Relaxed crystal structures

HoPSe4 (P-1), relaxed in r2SCAN+rVV10:
{"group": "P-1", "cell": {"a": 6.649, "b": 6.853, "c": 7.125, "alpha": 85.57, "beta": 87.89, "gamma": 83}, "sites": [["Ho", "2i", 0.2069, 0.2051, 0.0645], ["P", "2i", 0.3056, 0.7632, 0.7982], ["Se", "2i", 0.0842, 0.0292, 0.7361], ["Se", "2i", 0.1122, 0.5265, 0.7617], ["Se", "2i", 0.388, 0.7703, 0.098], ["Se", "2i", 0.4267, 0.258, 0.3844]]}

InPO4 (I41/amd), relaxed in r2SCAN+rVV10:
{"group": "I4_1/amd", "origin": 2, "cell": {"a": 6.657, "c": 5.901}, "sites": [["In", "4a", 0, 0.75, 0.125], ["P", "4b", 0, 0.25, 0.375], ["O", "16h", 0, 0.0714, 0.2088]]}

TlPO4 (I41/amd), relaxed in r2SCAN+rVV10:
{"group": "I4_1/amd", "origin": 2, "cell": {"a": 6.904, "c": 5.972}, "sites": [["Tl", "4a", 0, 0.75, 0.125], ["P", "4b", 0, 0.25, 0.375], ["O", "16h", 0, 0.0768, 0.211]]}

InPO4 (P21/c), relaxed in r2SCAN+rVV10:
{"group": "P2_1/n", "cell": {"a": 5.493, "b": 7.746, "c": 7.138, "beta": 86.6}, "sites": [["In", "4e", 0.3665, 0.7946, 0.0549], ["P", "4e", 0.6363, 0.4722, 0.2411], ["O", "4e", 0.5229, 0.6509, 0.2679], ["O", "4e", 0.8275, 0.4686, 0.397], ["O", "4e", 0.7571, 0.4413, 0.047], ["O", "4e", 0.4514, 0.3228, 0.2708]]}

GaPO4 (P21/c), no spin, relaxed in r2SCAN+rVV10:
{"group": "P2_1/n", "cell": {"a": 5.342, "b": 7.28, "c": 7.889, "beta": 93.99}, "sites": [["Ga", "4e", 0.3891, 0.8087, 0.0617], ["P", "4e", 0.5917, 0.459, 0.2678], ["O", "4e", 0.4825, 0.6498, 0.2439], ["O", "4e", 0.8503, 0.4836, 0.3778], ["O", "4e", 0.644, 0.3717, 0.1004], ["O", "4e", 0.432, 0.338, 0.3738]]}

TlPO4 (Pnma), relaxed in r2SCAN+rVV10:
{"group": "Pnma", "cell": {"a": 9.111, "b": 7.2, "c": 4.819}, "sites": [["Tl", "4a", 0, 0, 0], ["P", "4c", 0.1789, 0.25, 0.4864], ["O", "4c", 0.1291, 0.25, 0.7939], ["O", "4c", 0.3497, 0.25, 0.4609], ["O", "8d", 0.1272, 0.0681, 0.3562]]}

BaTi(PO4)2 (C2/m), relaxed in r2SCAN+rVV10:
{"group": "C2/m", "cell": {"a": 8.184, "b": 5.2, "c": 7.694, "beta": 94.86}, "sites": [["Ba", "2c", 0, 0, 0.5], ["Ti", "2a", 0, 0, 0], ["P", "4i", 0.3693, 0, 0.2077], ["O", "4i", 0.2276, 0, 0.0643], ["O", "4i", 0.3168, 0, 0.3914], ["O", "8j", 0.4757, 0.2408, 0.1814]]}

InPO4 (Imma), relaxed in r2SCAN+rVV10:
{"group": "Imma", "cell": {"a": 10.964, "b": 13.792, "c": 6.607}, "sites": [["In", "4b", 0.5, 0.5, 0], ["In", "8g", 0.25, 0.3671, 0.25], ["P", "4e", 0.5, 0.25, 0.1061], ["P", "8g", 0.25, 0.5759, 0.25], ["O", "8i", 0.3826, 0.25, 0.2441], ["O", "16j", 0.3584, 0.5009, 0.2223], ["O", "16j", 0.2303, 0.6366, 0.0637], ["O", "8h", 0.5, 0.3442, 0.989]]}

MgTi2O2(PO4)2 (P21/c), relaxed in r2SCAN+rVV10:
{"group": "P2_1/c", "cell": {"a": 7.383, "b": 7.358, "c": 7.273, "beta": 119.9}, "sites": [["Mg", "2a", 0, 0, 0], ["Ti", "4e", 0.733, 0.2222, 0.525], ["P", "4e", 0.2444, 0.124, 0.7499], ["O", "4e", 0.7684, 0.1617, 0.7715], ["O", "4e", 0.7826, 0.0017, 0.0965], ["O", "4e", 0.4423, 0.238, 0.8691], ["O", "4e", 0.2569, 0.011, 0.5797], ["O", "4e", 0.0585, 0.2459, 0.1479]]}

Tl3In(PO4)4 (P2/m), relaxed in r2SCAN+rVV10:
{"group": "P2/m", "cell": {"a": 7.035, "b": 5.407, "c": 8.002, "beta": 89.57}, "sites": [["In", "1a", 0, 0, 0], ["Tl", "1d", 0.5, 0, 0], ["Tl", "1f", 0, 0.5, 0.5], ["Tl", "1h", 0.5, 0.5, 0.5], ["P", "2m", 0.2514, 0, 0.3545], ["P", "2n", 0.2412, 0.5, 0.8595], ["O", "2m", 0.0707, 0, 0.2538], ["O", "2m", 0.4411, 0, 0.2598], ["O", "2n", 0.0578, 0.5, 0.7598], ["O", "2n", 0.4296, 0.5, 0.7649], ["O", "4o", 0.2516, 0.2328, 0.4697], ["O", "4o", 0.2363, 0.7366, 0.9716]]}

CdSn2O2(PO4)2 (P21/c), relaxed in r2SCAN+rVV10:
{"group": "P2_1/c", "cell": {"a": 7.627, "b": 7.726, "c": 7.369, "beta": 120.37}, "sites": [["Cd", "2a", 0, 0, 0], ["Sn", "4e", 0.7149, 0.2236, 0.4997], ["P", "4e", 0.2426, 0.122, 0.743], ["O", "4e", 0.7419, 0.1596, 0.7711], ["O", "4e", 0.7539, 0.0072, 0.0954], ["O", "4e", 0.4107, 0.2575, 0.8466], ["O", "4e", 0.2611, 0.0254, 0.5721], ["O", "4e", 0.044, 0.2725, 0.1517]]}
